Relaxed structures from a DFT study of an N dangling bond (backed by three Ga) near the interface of Si3N4 on the polar faces of GaN

They can include metastable forms and reference structures, such as a clean host or a free molecule. Learned potentials proposed many of the starting structures, and made any amorphous part.

A reaction's end (Ga75H22N146Si50, net moment 1 μB), relaxed in r2SCAN:
293
Lattice="11.4786 0 0 -0.4415 11.4701 0 -0.2932 -0.2245 23.9293" pbc="T T T"
H 7.24 10.294 0.01
N 10.176 1.218 0.423
N 0.039 6.63 0.527
N 9.181 4.405 0.673
N 6.987 1.963 0.774
N 3.832 2.713 0.828
N 0.757 3.569 0.827
N 6.131 4.98 0.754
N 3.061 5.776 0.842
N 2.172 8.859 0.811
N 10.54 9.636 0.764
N 4.297 11.087 0.772
N 1.687 0.441 0.854
N 8.301 7.357 0.912
N 5.264 8.076 0.88
N 7.416 10.399 0.998
Ga 8.727 2.502 1.251
Ga 10.131 7.829 1.339
Ga 9.226 10.971 1.315
Ga 6.543 0.275 1.447
Ga 0.329 1.74 1.399
Ga 5.702 3.177 1.407
Ga 10.941 4.887 1.416
Ga 4.753 6.259 1.411
Ga 1.785 7.02 1.359
Ga 0.825 10.111 1.408
Ga 3.453 0.924 1.489
Ga 2.58 4.096 1.463
Ga 7.846 5.563 1.455
Ga 3.926 9.33 1.49
Ga 6.997 8.611 1.556
N 0.364 1.731 3.33
N 8.794 2.505 3.264
N 10.967 4.83 3.334
N 1.692 7.094 3.339
N 10.109 7.85 3.299
N 0.819 10.141 3.337
N 9.22 10.937 3.289
N 6.53 0.198 3.394
N 3.461 0.945 3.399
N 5.651 3.258 3.361
N 2.568 4.003 3.399
N 7.874 5.551 3.372
N 4.813 6.315 3.376
N 3.909 9.364 3.403
N 7 8.613 3.455
Ga 1.68 0.452 4.026
Ga 10.081 1.234 3.996
Ga 7.012 1.997 3.968
Ga 3.901 2.744 4.035
Ga 0.803 3.517 4.006
Ga 9.208 4.268 3.985
Ga 6.103 5.03 4.02
Ga 3.024 5.81 3.987
Ga -0.053 6.601 4.014
Ga 8.352 7.336 4.016
Ga 2.126 8.86 4.022
Ga 10.524 9.646 3.977
Ga 7.454 10.425 4.01
Ga 5.23 8.08 4.058
Ga 4.349 11.151 4.061
N 7.006 1.986 5.933
N 9.215 4.274 5.933
N 3.022 5.804 5.945
N 10.535 9.648 5.93
N 1.689 0.456 5.971
N 10.096 1.223 5.953
N 3.902 2.741 5.976
N 0.81 3.506 5.953
N 6.115 5.032 5.959
N -0.064 6.581 5.957
N 8.344 7.344 5.954
N 5.226 8.095 5.988
N 2.129 8.877 5.963
N 7.455 10.413 5.957
N 4.342 11.16 5.996
Ga 6.562 0.208 6.605
Ga 3.45 0.966 6.633
Ga 0.377 1.733 6.636
Ga 8.764 2.493 6.589
Ga 5.675 3.244 6.597
Ga 2.577 4.023 6.606
Ga 10.979 4.788 6.593
Ga 7.885 5.553 6.566
Ga 4.785 6.299 6.602
Ga 1.711 7.085 6.595
Ga 10.104 7.876 6.6
Ga 7.005 8.623 6.579
Ga 3.895 9.37 6.614
Ga 0.809 10.147 6.634
Ga 9.217 10.91 6.611
N 8.76 2.495 8.54
N 5.667 3.237 8.546
N 10.994 4.79 8.544
N 7.881 5.565 8.502
N 4.789 6.289 8.547
N 1.719 7.089 8.535
N 10.111 7.904 8.549
N 6.997 8.626 8.52
N 6.548 0.193 8.563
N 3.447 0.967 8.583
N 0.391 1.727 8.604
N 2.578 4.018 8.562
N 3.892 9.356 8.552
N 0.82 10.15 8.6
N 9.217 10.908 8.57
Ga 9.206 4.3 9.129
Ga -0.053 6.601 9.139
Ga 8.337 7.354 9.122
Ga 5.236 8.082 9.142
Ga 10.087 1.226 9.2
Ga 6.994 1.978 9.191
Ga 3.899 2.751 9.222
Ga 0.834 3.514 9.247
Ga 6.13 5.018 9.158
Ga 3.014 5.8 9.2
Ga 2.136 8.857 9.227
Ga 7.446 10.395 9.188
Ga 4.32 11.14 9.18
Ga 1.709 0.444 9.295
Ga 10.547 9.678 9.287
N 8.348 7.375 11.037
N 10.067 1.24 11.14
N 9.2 4.338 11.053
N 6.144 4.984 11.108
N 3.007 5.799 11.146
N -0.057 6.633 11.059
N 5.249 8.045 11.078
N 4.279 11.091 11.116
N 6.995 1.957 11.159
N 3.9 2.757 11.178
N 0.83 3.525 11.244
N 2.15 8.829 11.183
N 7.435 10.39 11.156
N 1.726 0.43 11.284
N 10.56 9.741 11.321
Ga 6.482 0.149 11.712
Ga 8.776 2.562 11.698
Ga 10.962 4.866 11.651
Ga 7.874 5.621 11.714
Ga 4.799 6.249 11.703
Ga 10.095 7.897 11.731
Ga 7.002 8.585 11.703
Ga 5.674 3.219 11.776
Ga 1.678 7.048 11.816
Ga 3.935 9.279 11.752
Ga 3.502 0.966 11.864
Ga 0.351 1.711 11.859
Ga 2.604 4.051 11.924
Ga 9.131 10.996 11.869
Ga 0.932 10.101 12.011
H 0.201 1.528 13.398
N 6.1 -0.034 13.541
H 3.841 1.141 13.46
N 8.942 2.945 13.552
N 10.793 5.193 13.586
N 8.082 5.771 13.633
N 5.012 6.094 13.6
N 10 7.814 13.63
N 6.985 8.275 13.594
N 1.405 7.117 13.741
N 4.062 8.669 13.746
N 2.953 4.264 13.8
N 9.019 -0.012 13.937
N 5.58 3.13 13.861
H -0.014 4.529 14
N 1.578 9.805 13.961
H 6.551 3.371 14.092
Si 9.149 4.566 14.08
Si 8.403 7.412 14.145
H 4.267 9.608 14.124
Si 5.498 7.6 14.192
Si -0.216 6.828 14.261
H 0.443 2.653 14.444
Si 4.56 4.638 14.35
Si 5.566 1.306 14.546
Si 2.388 8.324 14.479
H 9.319 10.959 14.48
Si 6.954 11.164 14.616
Si 8.821 1.705 14.708
N 0.551 3.386 15.152
Si 0.898 10.586 15.248
N 7.236 1.362 15.267
Si 2.175 3.891 15.264
N 1.519 0.794 15.499
N 9.202 4.32 15.748
N 10.672 10.629 15.669
N 3.367 2.721 15.847
N 4.646 0.434 15.9
N 10.088 1.824 15.907
N 5.696 7.633 15.905
N 8.471 7.849 15.854
N 6.588 10.16 15.926
N -0.384 6.777 16.013
N 4.713 4.817 16.084
Si 10.611 3.447 16.168
N 2.806 8.027 16.171
Si -0.108 0.792 16.265
Si 3.018 1.159 16.276
H 9.049 5.112 16.358
N 1.956 5.238 16.398
Si 7.039 8.574 16.436
Si 9.807 7.572 16.891
Si 4.378 7.912 16.899
N 1.291 10.02 16.894
Si 5.267 10.848 16.91
H 6.413 2.03 17.044
Si 4.542 3.324 16.972
Si 0.503 5.738 17.146
Si 3.453 5.377 17.197
Si -0.363 10.185 17.289
N 4.251 9.56 17.533
N 11.074 4.195 17.61
Si 2.513 9.153 17.593
N 5.697 2.339 17.71
H 6.81 6.034 17.834
N 2.591 1.335 17.926
N 10.307 8.903 17.934
N -0.146 0.304 17.991
N 9.398 6.423 18.084
N 4.068 6.681 18.099
N 6.857 0.103 18.168
N 3.504 3.985 18.195
N 7.088 8.75 18.15
H 2.03 0.6 18.329
H 8.75 2.127 18.609
N 0.607 6.731 18.584
Si 7.928 5.98 18.789
Si 2.674 2.717 18.927
Si 7.373 10.343 18.872
Si 10.059 3.873 19.043
Si 5.923 1.259 19.141
N 9.635 2.192 19.108
N 8.354 4.414 19.33
N 2.111 8.833 19.329
Si 10.356 0.671 19.397
Si 10.568 6.497 19.366
N 8.979 10.656 19.495
Si 10.111 9.281 19.635
Si 6.504 8.111 19.714
Si 4.279 6.263 19.819
Si 1.608 7.252 19.932
N 4.98 -0.075 19.951
N 1.299 3.017 19.959
N 3.799 2.29 20.131
N 10.927 4.962 20.071
N 5.429 4.89 20.162
N 7.501 6.848 20.245
N 2.567 5.844 20.266
N 9.904 7.757 20.313
N 4.896 7.91 20.271
N 6.64 9.741 20.313
N 6.395 2.462 20.361
Si 7.114 4.026 20.428
N 2.138 0.303 20.505
Si 1.125 4.644 20.602
N -0.027 9.875 20.591
Si 1.719 10.046 20.569
Si 4.894 3.357 20.744
Si 3.772 0.726 20.789
Si 4.785 9.723 20.795
Si 1.121 1.589 21.026
N 10.985 0.926 21.111
H -0.388 10.699 21.088
Si 8.699 7.362 21.465
H 0.164 8.212 21.512
N 0.711 7.352 21.553
N 3.138 9.866 21.672
Si 7.267 10.086 21.908
N 8.36 0.279 22.136
N 7.36 4.293 22.165
N 0.781 4.808 22.314
N 8.215 8.741 22.312
N 4.516 3.628 22.405
N 9.551 6.016 22.354
N 5.534 10.136 22.399
H 7.561 0.819 22.489
N 4.055 0.921 22.475
Si 9.803 1.249 22.477
N 1.65 2.246 22.549
N 10.113 3.025 22.507
H 5.489 6.113 22.552
Si -0.156 6.224 22.639
Si 8.964 4.391 22.829
Si 5.787 4.719 22.935
Si 4.061 10.814 22.949
Si 3.435 2.405 23.035
Si 0.364 3.338 23.032
H 1.935 8.619 23.718
H 10.167 9.388 23.671
H 1.434 0.297 23.766
H 7.95 7.287 23.83
H 5.01 7.904 23.789

A reaction's end (Ga75H20N146Si50, net moment 1 μB), relaxed in r2SCAN:
291
Lattice="11.4786 0 0 -0.4415 11.4701 0 -0.2932 -0.2245 23.9293" pbc="T T T"
H 7.234 10.305 0.022
N 10.157 1.234 0.445
N 0.031 6.628 0.538
N 9.182 4.405 0.685
N 1.681 0.445 0.839
N 6.991 1.968 0.796
N 3.839 2.711 0.839
N 0.761 3.569 0.835
N 6.132 4.982 0.764
N 10.53 9.64 0.779
N 4.3 11.091 0.78
N 3.062 5.767 0.859
N 8.306 7.356 0.926
N 5.266 8.079 0.891
N 2.15 8.86 1.042
N 7.412 10.406 1.01
Ga 8.736 2.501 1.25
Ga 1.782 7.008 1.349
Ga 10.138 7.842 1.344
Ga 9.224 10.977 1.315
Ga 6.526 0.277 1.447
Ga 0.396 1.687 1.36
Ga 5.691 3.173 1.408
Ga 10.948 4.876 1.417
Ga 4.753 6.263 1.412
Ga 0.819 10.205 1.383
Ga 3.371 0.9 1.455
Ga 2.583 4.08 1.464
Ga 7.846 5.562 1.458
Ga 3.937 9.345 1.5
Ga 7.002 8.615 1.557
N 0.354 1.746 3.337
N 8.796 2.507 3.269
N 10.966 4.835 3.337
N 10.107 7.85 3.308
N 9.217 10.941 3.295
N 6.533 0.201 3.4
N 3.473 0.949 3.405
N 5.654 3.262 3.368
N 2.57 4.003 3.406
N 7.875 5.551 3.379
N 4.816 6.319 3.382
N 1.693 7.084 3.356
N 3.922 9.369 3.426
N 0.808 10.134 3.371
N 7.005 8.614 3.461
Ga 1.681 0.459 3.992
Ga 10.09 1.239 3.991
Ga 7.013 1.999 3.959
Ga 3.901 2.736 4.028
Ga 0.802 3.514 3.998
Ga 9.21 4.269 3.981
Ga 6.103 5.031 4.019
Ga 3.028 5.805 3.984
Ga -0.054 6.603 4.016
Ga 8.353 7.336 4.015
Ga 2.123 8.865 4.012
Ga 10.524 9.649 3.977
Ga 7.454 10.43 4.006
Ga 5.235 8.082 4.062
Ga 4.346 11.165 4.061
N 7.008 1.989 5.93
N 9.215 4.276 5.933
N 3.023 5.806 5.948
N 10.527 9.649 5.936
N 1.687 0.461 5.963
N 10.093 1.225 5.955
N 3.902 2.745 5.978
N 0.809 3.513 5.953
N 6.115 5.034 5.96
N -0.066 6.584 5.962
N 8.344 7.346 5.956
N 5.229 8.096 5.994
N 2.13 8.878 5.965
N 7.454 10.416 5.958
N 4.343 11.163 6.003
Ga 6.561 0.211 6.601
Ga 3.446 0.968 6.624
Ga 0.379 1.734 6.625
Ga 8.763 2.494 6.586
Ga 5.674 3.245 6.592
Ga 2.577 4.025 6.601
Ga 10.98 4.79 6.591
Ga 7.885 5.555 6.563
Ga 4.785 6.3 6.601
Ga 1.713 7.088 6.591
Ga 10.103 7.88 6.602
Ga 7.006 8.627 6.578
Ga 3.894 9.372 6.61
Ga 0.809 10.152 6.619
Ga 9.215 10.914 6.61
N 8.76 2.498 8.538
N 5.668 3.238 8.543
N 10.993 4.792 8.543
N 7.881 5.567 8.5
N 4.789 6.289 8.547
N 1.718 7.09 8.534
N 6.998 8.629 8.52
N 3.892 9.358 8.55
N 6.549 0.196 8.561
N 3.446 0.969 8.578
N 0.389 1.729 8.597
N 2.578 4.02 8.559
N 10.11 7.906 8.55
N 0.818 10.15 8.591
N 9.215 10.911 8.57
Ga 9.206 4.302 9.129
Ga -0.053 6.602 9.139
Ga 8.335 7.355 9.122
Ga 5.235 8.084 9.14
Ga 10.087 1.229 9.196
Ga 6.994 1.98 9.189
Ga 3.898 2.752 9.218
Ga 0.834 3.515 9.243
Ga 6.129 5.018 9.158
Ga 3.014 5.802 9.199
Ga 2.135 8.861 9.222
Ga 7.445 10.399 9.189
Ga 4.319 11.142 9.176
Ga 1.707 0.444 9.284
Ga 10.547 9.681 9.284
N 8.346 7.377 11.036
N 10.065 1.243 11.136
N 9.199 4.341 11.052
N 6.143 4.985 11.108
N 3.006 5.802 11.144
N -0.058 6.635 11.058
N 5.247 8.047 11.076
N 4.278 11.094 11.112
N 6.994 1.961 11.156
N 3.897 2.758 11.172
N 0.829 3.527 11.24
N 2.147 8.833 11.179
N 7.431 10.394 11.156
N 1.719 0.429 11.266
N 10.556 9.743 11.317
Ga 6.477 0.155 11.715
Ga 8.775 2.565 11.698
Ga 10.962 4.868 11.654
Ga 7.872 5.623 11.716
Ga 4.798 6.252 11.705
Ga 10.093 7.898 11.732
Ga 7 8.587 11.703
Ga 5.669 3.218 11.776
Ga 1.677 7.051 11.817
Ga 3.933 9.283 11.751
Ga 3.491 0.965 11.864
Ga 0.352 1.712 11.854
Ga 2.605 4.053 11.925
Ga 9.128 11 11.869
Ga 0.93 10.104 12.011
H 3.766 1.119 13.445
H 0.209 1.516 13.391
N 6.104 -0.012 13.546
N 8.947 2.948 13.55
N 10.795 5.198 13.585
N 8.083 5.774 13.632
N 5.014 6.098 13.601
N 9.999 7.818 13.629
N 6.985 8.279 13.592
N 1.403 7.122 13.739
N 4.06 8.677 13.743
N 2.953 4.27 13.798
N 9.027 -0.012 13.932
N 5.58 3.129 13.864
H -0.014 4.533 14.004
N 1.569 9.81 13.959
H 6.552 3.377 14.087
Si 9.151 4.57 14.082
Si 8.402 7.417 14.149
H 4.265 9.614 14.125
Si 5.497 7.606 14.194
Si -0.216 6.834 14.265
Si 4.558 4.644 14.355
H 0.448 2.654 14.451
Si 2.385 8.331 14.481
H 9.326 10.961 14.481
Si 5.597 1.32 14.573
Si 6.961 11.165 14.617
Si 8.835 1.708 14.709
N 0.552 3.394 15.15
N 7.256 1.365 15.276
Si 2.176 3.898 15.266
Si 0.895 10.591 15.252
N 1.52 0.799 15.504
N 9.204 4.322 15.748
N 10.67 10.636 15.678
N 3.368 2.729 15.846
N 4.656 0.448 15.902
N 10.097 1.829 15.908
N 5.695 7.641 15.906
N 8.471 7.853 15.856
N 6.591 10.165 15.926
N -0.386 6.782 16.014
N 4.711 4.823 16.086
Si 10.614 3.453 16.172
N 2.805 8.034 16.169
Si -0.103 0.797 16.281
Si 3.02 1.167 16.278
H 9.046 5.112 16.361
N 1.955 5.247 16.397
Si 7.04 8.579 16.442
Si 9.807 7.577 16.898
Si 4.376 7.918 16.901
N 1.29 10.021 16.895
Si 5.272 10.855 16.918
Si 4.54 3.331 16.979
H 6.425 2.051 17.061
Si 3.449 5.383 17.202
Si 0.502 5.744 17.152
Si -0.362 10.19 17.299
N 4.25 9.568 17.531
N 11.075 4.2 17.613
Si 2.512 9.159 17.603
N 5.698 2.351 17.717
H 6.812 6.037 17.837
N 2.595 1.341 17.927
N 10.305 8.908 17.941
N -0.144 0.308 18.003
N 9.399 6.426 18.089
N 4.066 6.688 18.101
N 6.858 0.111 18.171
N 3.498 3.99 18.197
N 7.088 8.758 18.154
H 2.052 0.599 18.342
H 8.745 2.129 18.649
N 0.607 6.738 18.587
Si 7.928 5.982 18.795
Si 2.673 2.72 18.936
Si 7.375 10.351 18.881
Si 5.918 1.266 19.15
N 9.644 2.196 19.12
Si 10.063 3.877 19.051
N 8.356 4.416 19.335
N 2.108 8.841 19.336
Si 10.364 0.676 19.419
Si 10.569 6.503 19.374
N 8.981 10.663 19.505
Si 10.112 9.288 19.645
Si 6.504 8.116 19.72
Si 4.278 6.267 19.825
N 4.982 -0.071 19.95
Si 1.607 7.258 19.941
N 1.297 3.018 19.963
N 3.811 2.291 20.125
N 10.929 4.967 20.076
N 5.429 4.892 20.168
N 7.499 6.85 20.248
N 2.567 5.849 20.27
N 9.897 7.763 20.317
N 4.896 7.914 20.272
N 6.642 9.745 20.319
N 6.402 2.465 20.369
Si 7.116 4.03 20.436
N 2.142 0.31 20.508
Si 1.126 4.644 20.611
N -0.027 9.88 20.6
Si 1.719 10.054 20.586
Si 3.777 0.728 20.797
Si 4.896 3.358 20.756
Si 4.783 9.73 20.802
N 10.989 0.93 21.137
Si 1.131 1.59 21.054
H -0.386 10.692 21.117
Si 8.695 7.364 21.471
H 0.176 8.228 21.524
N 0.7 7.354 21.55
N 3.144 9.878 21.668
Si 7.261 10.086 21.919
N 8.364 0.278 22.148
N 7.364 4.296 22.175
N 0.776 4.824 22.321
N 8.206 8.738 22.323
N 4.519 3.629 22.415
N 9.548 6.021 22.363
N 5.531 10.139 22.407
H 7.563 0.818 22.497
N 4.077 0.931 22.475
Si 9.803 1.255 22.498
N 1.675 2.295 22.538
N 10.121 3.03 22.521
H 5.495 6.116 22.563
Si -0.16 6.234 22.643
Si 8.969 4.392 22.836
Si 5.787 4.718 22.942
Si 3.429 2.399 23.046
Si 0.381 3.348 23.042
Si 4.047 10.816 22.957
H 10.165 9.4 23.687
H 7.958 7.287 23.844
H 5.007 7.912 23.801

A reaction's end (Ga75H22N146Si50, net moment 1 μB), relaxed in HSE06:
293
Lattice="11.4786 0 0 -0.4415 11.4701 0 -0.2932 -0.2245 23.9293" pbc="T T T"
H 7.242 10.31 0.023
N 10.159 1.237 0.449
N 0.028 6.635 0.531
N 9.184 4.409 0.68
N 6.992 1.969 0.817
N 3.841 2.712 0.836
N 0.762 3.575 0.832
N 6.132 4.985 0.76
N 10.528 9.648 0.821
N 4.299 11.086 0.769
N 1.676 0.453 0.914
N 3.06 5.77 0.88
N 8.309 7.362 0.928
N 5.266 8.081 0.9
N 7.412 10.407 1.012
N 2.144 8.864 1.085
Ga 8.737 2.505 1.251
Ga 9.219 10.983 1.33
Ga 6.526 0.275 1.449
Ga 0.39 1.704 1.378
Ga 5.691 3.178 1.409
Ga 10.949 4.881 1.411
Ga 4.754 6.264 1.417
Ga 1.774 7.004 1.362
Ga 10.136 7.845 1.357
Ga 3.381 0.906 1.465
Ga 2.584 4.078 1.466
Ga 7.846 5.566 1.454
Ga 3.942 9.349 1.512
Ga 0.807 10.21 1.456
Ga 7.003 8.617 1.563
N 8.796 2.511 3.272
N 10.965 4.84 3.335
N 10.106 7.851 3.32
N 9.214 10.946 3.31
N 6.531 0.201 3.404
N 3.478 0.952 3.415
N 0.347 1.755 3.354
N 5.653 3.266 3.37
N 2.569 4.002 3.41
N 7.875 5.554 3.376
N 4.816 6.321 3.388
N 1.69 7.086 3.365
N 3.922 9.372 3.437
N 0.805 10.137 3.416
N 7.005 8.616 3.467
Ga 1.682 0.471 4.002
Ga 10.086 1.244 4.003
Ga 7.011 2.001 3.957
Ga 3.902 2.739 4.034
Ga 0.8 3.521 4.005
Ga 9.21 4.272 3.981
Ga 6.104 5.033 4.021
Ga 3.027 5.806 3.985
Ga -0.056 6.604 4.024
Ga 8.351 7.336 4.02
Ga 2.126 8.863 4.028
Ga 10.516 9.651 3.997
Ga 7.451 10.432 4.014
Ga 5.235 8.083 4.068
Ga 4.347 11.166 4.072
N 7.006 1.989 5.931
N 9.214 4.278 5.934
N 1.687 0.465 5.972
N 10.09 1.226 5.964
N 3.901 2.746 5.983
N 0.808 3.516 5.959
N 6.115 5.034 5.963
N 3.022 5.806 5.95
N -0.068 6.585 5.968
N 8.342 7.346 5.961
N 5.228 8.095 5.999
N 2.131 8.876 5.977
N 10.523 9.649 5.951
N 7.451 10.416 5.965
N 4.343 11.163 6.011
Ga 6.56 0.212 6.605
Ga 3.446 0.97 6.63
Ga 0.377 1.737 6.629
Ga 8.76 2.496 6.588
Ga 5.673 3.245 6.594
Ga 2.576 4.026 6.604
Ga 10.977 4.791 6.595
Ga 7.883 5.554 6.566
Ga 4.784 6.299 6.603
Ga 1.712 7.086 6.596
Ga 10.101 7.878 6.609
Ga 7.004 8.626 6.583
Ga 3.895 9.372 6.617
Ga 0.808 10.154 6.622
Ga 9.212 10.915 6.619
N 8.757 2.498 8.54
N 5.666 3.237 8.544
N 10.991 4.791 8.546
N 7.879 5.565 8.503
N 4.788 6.287 8.549
N 1.716 7.087 8.538
N 6.997 8.627 8.525
N 6.548 0.195 8.565
N 3.446 0.967 8.583
N 0.387 1.729 8.6
N 2.577 4.019 8.56
N 10.108 7.903 8.556
N 3.892 9.356 8.555
N 0.815 10.148 8.593
N 9.213 10.909 8.577
Ga 9.204 4.3 9.13
Ga -0.054 6.6 9.141
Ga 8.333 7.353 9.124
Ga 5.234 8.081 9.143
Ga 10.085 1.229 9.196
Ga 6.992 1.979 9.19
Ga 3.897 2.751 9.219
Ga 0.833 3.515 9.243
Ga 6.127 5.016 9.159
Ga 3.013 5.8 9.201
Ga 2.133 8.859 9.222
Ga 7.442 10.397 9.194
Ga 4.319 11.14 9.18
Ga 1.706 0.442 9.283
Ga 10.545 9.679 9.287
N 8.343 7.373 11.037
N 10.062 1.241 11.135
N 9.199 4.336 11.052
N 6.141 4.979 11.108
N 3.005 5.8 11.146
N -0.061 6.631 11.059
N 5.245 8.041 11.078
N 4.279 11.088 11.115
N 6.992 1.959 11.156
N 3.896 2.754 11.173
N 0.829 3.527 11.237
N 2.145 8.829 11.178
N 7.428 10.391 11.162
N 1.717 0.424 11.262
N 10.553 9.739 11.319
Ga 6.476 0.155 11.718
Ga 8.773 2.561 11.697
Ga 10.96 4.864 11.652
Ga 7.871 5.617 11.714
Ga 4.798 6.245 11.707
Ga 10.09 7.893 11.732
Ga 6.997 8.582 11.705
Ga 3.93 9.276 11.748
Ga 0.352 1.71 11.846
Ga 5.666 3.213 11.776
Ga 1.674 7.049 11.815
Ga 3.489 0.959 11.861
Ga 2.605 4.05 11.923
Ga 9.127 10.999 11.866
Ga 0.929 10.101 12.006
H 3.744 1.11 13.444
H 0.211 1.517 13.389
N 8.945 2.944 13.547
N 6.108 0.006 13.551
N 10.797 5.189 13.583
N 8.084 5.762 13.628
N 5.016 6.084 13.601
N 9.991 7.804 13.627
N 6.98 8.264 13.591
N 1.396 7.124 13.737
N 4.057 8.666 13.739
N 2.95 4.269 13.8
N 9.027 -0.007 13.936
N 5.577 3.122 13.872
H -0.015 4.527 14.006
N 1.57 9.808 13.954
H 6.547 3.376 14.091
Si 9.156 4.563 14.076
Si 8.396 7.401 14.145
H 4.264 9.598 14.125
Si 5.493 7.594 14.191
Si -0.222 6.825 14.259
Si 4.552 4.635 14.36
H 0.457 2.651 14.46
Si 2.382 8.329 14.477
H 9.325 10.97 14.485
Si 5.61 1.331 14.585
Si 6.962 11.175 14.62
Si 8.842 1.711 14.711
N 0.558 3.392 15.155
Si 0.904 10.593 15.248
N 7.264 1.368 15.286
Si 2.179 3.903 15.272
N 1.532 0.798 15.505
N 9.208 4.315 15.741
N 10.681 10.645 15.664
N 3.372 2.735 15.846
N 8.462 7.837 15.849
N 4.663 0.461 15.902
N 10.108 1.831 15.9
N 5.693 7.637 15.9
N 6.591 10.165 15.921
N -0.393 6.769 16.005
N 4.702 4.824 16.089
Si 10.618 3.453 16.168
N 2.807 8.031 16.165
Si -0.092 0.799 16.273
Si 3.028 1.173 16.279
H 9.046 5.1 16.356
N 1.95 5.245 16.403
Si 7.036 8.577 16.431
Si 9.801 7.564 16.883
Si 4.379 7.919 16.896
N 1.29 10.017 16.886
Si 5.276 10.859 16.912
Si 4.535 3.333 16.983
H 6.416 2.044 17.059
Si 0.491 5.741 17.149
Si 3.444 5.385 17.204
Si -0.362 10.19 17.284
N 4.248 9.57 17.512
N 11.07 4.204 17.61
Si 2.515 9.154 17.586
N 5.693 2.349 17.714
H 6.813 6.039 17.84
N 2.594 1.349 17.924
N 10.292 8.903 17.903
N -0.142 0.307 17.989
N 9.403 6.42 18.084
N 4.066 6.69 18.097
N 7.085 8.76 18.144
N 6.848 0.114 18.163
N 3.502 3.994 18.204
H 2.044 0.61 18.332
N 0.602 6.741 18.576
H 8.744 2.134 18.685
Si 7.934 5.982 18.793
Si 2.68 2.72 18.942
Si 7.368 10.355 18.866
Si 10.067 3.882 19.048
Si 5.91 1.274 19.144
N 9.659 2.2 19.119
N 8.361 4.418 19.339
N 2.13 8.83 19.314
Si 10.373 0.673 19.411
Si 10.571 6.506 19.37
N 8.976 10.666 19.478
Si 10.099 9.285 19.594
Si 6.507 8.115 19.709
Si 4.281 6.272 19.818
N 4.994 -0.064 19.943
Si 1.608 7.258 19.92
N 1.306 3.024 19.967
N 3.818 2.283 20.125
N 10.936 4.972 20.071
N 5.429 4.896 20.177
N 7.5 6.849 20.243
N 2.567 5.854 20.262
N 9.89 7.773 20.302
N 4.903 7.917 20.26
N 6.648 9.745 20.308
N 6.404 2.475 20.359
Si 7.112 4.043 20.435
N 2.145 0.312 20.502
N -0.018 9.892 20.478
Si 1.728 10.054 20.545
Si 1.131 4.654 20.607
Si 3.781 0.715 20.798
Si 4.9 3.354 20.755
Si 4.796 9.738 20.786
Si 1.136 1.593 21.049
H -0.383 10.671 21.036
N 10.996 0.923 21.136
N 0.685 7.354 21.518
Si 8.693 7.367 21.46
H 0.124 8.201 21.451
N 3.168 9.894 21.626
Si 7.269 10.082 21.909
N 8.378 0.27 22.15
N 7.366 4.299 22.172
N 0.778 4.827 22.318
N 8.203 8.732 22.319
N 4.523 3.622 22.414
N 9.548 6.023 22.352
N 5.541 10.142 22.394
H 7.573 0.812 22.478
N 4.073 0.926 22.476
Si 9.812 1.252 22.5
N 1.675 2.292 22.539
N 10.125 3.028 22.522
H 5.487 6.112 22.56
Si -0.165 6.233 22.63
Si 8.972 4.394 22.833
H 0.808 9.749 22.804
Si 5.787 4.716 22.937
Si 4.059 10.813 22.943
Si 3.431 2.396 23.042
Si 0.382 3.349 23.038
H 0.842 10.454 23.067
H 10.199 9.418 23.732
H 7.968 7.3 23.848
H 5.009 7.915 23.812
